Relaxed structures: Pm-3m YZn(111) on P63/mcm Y5Si3(0001)

3 cells of YZn(111) on 1 of Y5Si3(0001), with [1-21] along [11-20]; the film is strained by −3.1% and −3.1% in the plane and +2.5% along its normal. The learned potential PET-MAD placed the film on the substrate, for up to three pairs of terminations. DFT then relaxed up to 6 Å on each side of the interface, with the rest of the substrate held and the rest of the film rigid, and the same atoms of each slab alone.

The interface (12 Si, 38 Y and 18 Zn atoms), relaxed in r2SCAN+rVV10:
68
Lattice="8.4368 0 0 -4.2184 7.3065 0 0 0 38.4" pbc="T T F"
Y 1.134 1.966 7.488
Y -3.084 5.344 7.485
Y 1.949 7.305 7.487
Si 3.157 -0.001 7.569
Si 6.857 2.733 7.571
Si 2.64 4.569 7.574
Y 4.22 2.434 8.816
Y -0.001 4.87 8.815
Y 2.092 0 10.519
Si 5.141 0.001 10.499
Y -1.044 1.811 10.521
Si 1.652 2.855 10.496
Si -2.567 4.451 10.498
Y 3.173 5.497 10.519
Y 4.218 2.435 12.086
Y 0 4.871 12.086
Y 1.033 1.788 13.648
Y 6.387 0.005 13.664
Si 6.769 2.882 13.701
Si 2.564 4.441 13.686
Y -3.189 5.534 13.667
Si -0.889 7.303 13.699
Y 4.206 2.451 15.275
Y 0.022 4.872 15.275
Y 2.063 0.011 16.82
Y -1.024 1.794 16.816
Y 3.196 5.536 16.826
Si 5.086 0.01 16.906
Si -2.536 4.411 16.897
Si 1.683 2.917 16.993
Y 4.26 2.427 18.485
Y -0.035 4.897 18.485
Zn 3.302 0.011 19.849
Zn 2.578 4.467 19.753
Zn -1.641 2.861 19.852
Y 6.291 0.004 20.083
Y 1.09 1.885 20.092
Y -3.139 5.446 20.089
Zn -0.035 4.901 21.35
Zn 4.267 2.408 21.351
Zn 4.213 7.299 22.101
Y 2.708 4.679 22.599
Y 2.992 0.017 22.652
Y -1.476 2.602 22.652
Zn 5.528 5.029 23.648
Zn 1.596 7.301 23.64
Zn 1.312 2.267 23.69
Y 4.231 2.442 24.763
Y 0.006 4.882 24.762
Y 4.214 7.296 24.932
Zn 2.818 0.002 25.782
Zn -1.4 2.438 25.782
Zn 2.818 4.873 25.782
Y 5.629 0.004 26.791
Y 1.411 2.44 26.791
Y -2.808 4.875 26.791
Zn 0.008 0.005 27.91
Zn 4.227 2.441 27.91
Zn 0.008 4.877 27.91
Y 2.815 0.006 28.94
Y -1.404 2.441 28.94
Y 2.815 4.877 28.94
Zn 5.628 0.008 29.98
Zn 1.41 2.444 29.98
Zn -2.809 4.879 29.98
Y 0.001 0.007 30.977
Y 4.22 2.442 30.977
Y 0.001 4.878 30.977

The strained slab of Pm-3m YZn(111) alone (18 Y and 18 Zn atoms), relaxed in r2SCAN+rVV10:
36
Lattice="8.4368 0 0 -4.2184 7.3065 0 0 0 25.6" pbc="T T F"
Zn -1.054 2.188 7.224
Zn 2.88 5.318 7.228
Zn -1.804 7.167 7.194
Y 1.798 2.662 7.839
Y 5.263 0.234 7.854
Y 5.641 4.477 7.874
Zn 0.003 0.016 8.259
Zn 0.03 4.873 8.755
Zn 4.219 2.442 9.436
Y -1.19 2.323 10.002
Y 2.852 5.151 10.009
Y -1.627 7.199 9.99
Zn 5.477 0.128 11.05
Zn 1.589 2.527 11.035
Zn 5.62 4.701 11.079
Y 0.019 4.883 12.108
Y 0.012 0.03 12.228
Y 4.216 2.451 12.288
Zn 2.823 0.018 13.168
Zn -1.395 2.453 13.168
Zn 2.823 4.889 13.168
Y 5.634 0.02 14.177
Y 1.416 2.455 14.177
Y -2.803 4.891 14.177
Zn 0.013 0.021 15.295
Zn 4.231 2.457 15.295
Zn 0.013 4.892 15.295
Y 2.82 0.021 16.325
Y -1.399 2.457 16.325
Y 2.82 4.893 16.325
Zn 5.633 0.024 17.366
Zn 1.415 2.459 17.366
Zn -2.804 4.895 17.366
Y 0.006 0.022 18.362
Y 4.224 2.458 18.362
Y 0.006 4.893 18.362

The interface (12 Si, 38 Y and 18 Zn atoms), relaxed in r2SCAN+rVV10:
68
Lattice="8.4368 0 0 -4.2184 7.3065 0 0 0 38.4" pbc="T T F"
Y 4.214 2.443 7.159
Y -0.003 4.863 7.158
Si 6.734 2.942 8.619
Si 2.519 4.362 8.622
Si -0.821 7.302 8.616
Y 6.372 0 8.858
Y 1.031 1.79 8.863
Y -3.186 5.518 8.873
Y 4.217 2.433 10.298
Y 0.006 4.868 10.297
Si 5.135 0.001 11.859
Y -1.032 1.788 11.917
Si 1.654 2.859 11.859
Si -2.564 4.447 11.856
Y 3.186 5.518 11.92
Y -2.151 7.306 11.918
Y 4.218 2.435 13.481
Y 0 4.871 13.481
Y 6.362 0.005 15.06
Y 1.035 1.794 15.072
Si -1.668 2.889 15.065
Si 2.561 4.436 15.073
Y -3.175 5.512 15.095
Si -0.879 7.304 15.062
Y 4.188 2.43 16.696
Y 0.013 4.87 16.707
Si 5.177 0.038 17.986
Si 1.582 2.785 17.951
Si -2.552 4.441 18.031
Y 7.362 1.817 18.232
Y 3.14 5.395 18.21
Y -2.026 7.26 18.325
Zn 4.491 2.143 19.715
Zn -0.323 4.547 19.735
Zn 8.414 0.02 20.273
Y 1.622 2.564 20.801
Y 1.236 6.963 20.828
Y 5.461 4.701 20.887
Zn 7.065 2.201 21.429
Zn -1.609 7.201 21.75
Zn 2.839 4.9 22.147
Y 4.284 2.228 22.909
Y -0.151 4.686 22.912
Y -0.029 0.086 23.077
Zn 1.463 2.399 24.009
Zn 5.489 4.834 23.977
Zn 1.394 7.097 23.977
Y 6.979 2.364 25.042
Y -1.421 7.202 25.02
Y 2.786 4.779 25.105
Zn 4.184 2.345 26.062
Zn -0.034 4.781 26.062
Zn 4.184 7.216 26.062
Y 1.373 2.344 27.072
Y 5.591 4.779 27.072
Y 1.373 7.215 27.072
Zn 7 2.346 28.19
Zn 2.782 4.781 28.19
Zn -1.436 7.217 28.19
Y 4.186 2.341 29.22
Y -0.033 4.776 29.22
Y 4.186 7.212 29.22
Zn 1.376 2.341 30.261
Zn 5.594 4.776 30.261
Zn 1.376 7.212 30.261
Y 6.998 2.339 31.257
Y 2.78 4.775 31.257
Y -1.439 7.21 31.257

The interface (12 Si, 38 Y and 18 Zn atoms), relaxed in r2SCAN+rVV10:
68
Lattice="8.4368 0 0 -4.2184 7.3065 0 0 0 38.4" pbc="T T F"
Y 1.134 1.966 7.445
Y -3.084 5.344 7.442
Y 1.949 7.305 7.444
Si 3.157 -0.001 7.527
Si 6.857 2.733 7.528
Si 2.64 4.569 7.531
Y 4.22 2.434 8.773
Y -0.001 4.87 8.772
Y 2.092 0 10.476
Si 5.141 0.001 10.456
Y -1.044 1.811 10.478
Si 1.652 2.855 10.453
Si -2.567 4.451 10.455
Y 3.173 5.497 10.476
Y 4.218 2.435 12.043
Y 0 4.871 12.043
Y 6.378 0 13.626
Y 1.034 1.792 13.625
Si 6.768 2.877 13.643
Si 2.562 4.44 13.644
Y -3.189 5.524 13.622
Si -0.893 7.3 13.645
Y 4.217 2.439 15.242
Y 0.002 4.866 15.242
Y 2.073 0.001 16.726
Y -1.035 1.794 16.741
Y 3.171 5.494 16.735
Si 1.656 2.868 16.868
Si 5.88 4.424 16.852
Si 0.889 7.305 16.85
Y 4.24 2.424 18.461
Y -0.027 4.885 18.461
Y 1.129 1.958 19.878
Y 5.322 5.385 19.876
Y 1.98 7.299 19.878
Zn 6.793 2.827 20.377
Zn -0.959 7.305 20.439
Zn 2.58 4.482 20.451
Y 4.235 2.436 21.891
Y -0.028 4.862 21.891
Y 4.211 7.296 22.265
Zn 5.549 0.003 23.044
Zn 1.438 2.493 23.019
Zn -2.781 4.822 23.066
Y 2.8 0.003 24.003
Y 7.03 2.422 24.008
Y 2.797 4.864 23.991
Zn 4.219 2.435 24.994
Zn -0.015 4.876 24.994
Zn 4.212 7.297 25.188
Y 1.395 2.427 26.085
Y 5.614 4.863 26.085
Y 1.395 7.298 26.085
Zn 7.022 2.427 27.14
Zn 2.804 4.863 27.14
Zn -1.415 7.298 27.14
Y 4.209 2.424 28.163
Y -0.01 4.859 28.163
Y 4.209 7.295 28.163
Zn 1.397 2.422 29.329
Zn 5.616 4.858 29.329
Zn 1.397 7.293 29.329
Y 7.022 2.423 30.344
Y 2.804 4.859 30.344
Y -1.415 7.294 30.344
Zn 4.209 2.424 30.944
Zn -0.009 4.859 30.944
Zn 4.209 7.295 30.944

The strained slab of Pm-3m YZn(111) alone (18 Y and 18 Zn atoms), relaxed in r2SCAN+rVV10:
36
Lattice="8.4368 0 0 -4.2184 7.3065 0 0 0 25.6" pbc="T T F"
Y 5.627 0.028 7.309
Y 1.404 2.459 7.309
Y -2.81 4.894 7.309
Zn 2.826 0.046 8.324
Zn -1.393 2.483 8.332
Zn 2.826 4.918 8.323
Y 8.427 0.003 9.385
Y 4.204 2.44 9.384
Y -0.008 4.877 9.383
Zn 1.389 2.433 10.375
Zn 5.612 4.867 10.372
Zn 1.392 7.305 10.374
Y 7.012 2.428 11.481
Y 2.796 4.864 11.48
Y -1.424 7.298 11.48
Zn -0.007 0.011 12.47
Zn 4.211 2.446 12.471
Zn -0.006 4.881 12.469
Y 5.613 0.002 13.497
Y 1.395 2.438 13.497
Y 5.613 4.873 13.497
Zn 2.803 0.002 14.551
Zn 7.021 2.438 14.551
Zn 2.803 4.873 14.551
Y 4.208 2.434 15.574
Y -0.01 4.869 15.574
Y 4.208 7.305 15.574
Zn 1.396 2.433 16.741
Zn 5.615 4.868 16.741
Zn 1.396 7.303 16.741
Y 7.021 2.433 17.755
Y 2.803 4.869 17.755
Y -1.416 7.304 17.755
Zn 4.208 2.434 18.355
Zn -0.01 4.869 18.355
Zn 4.208 7.305 18.355
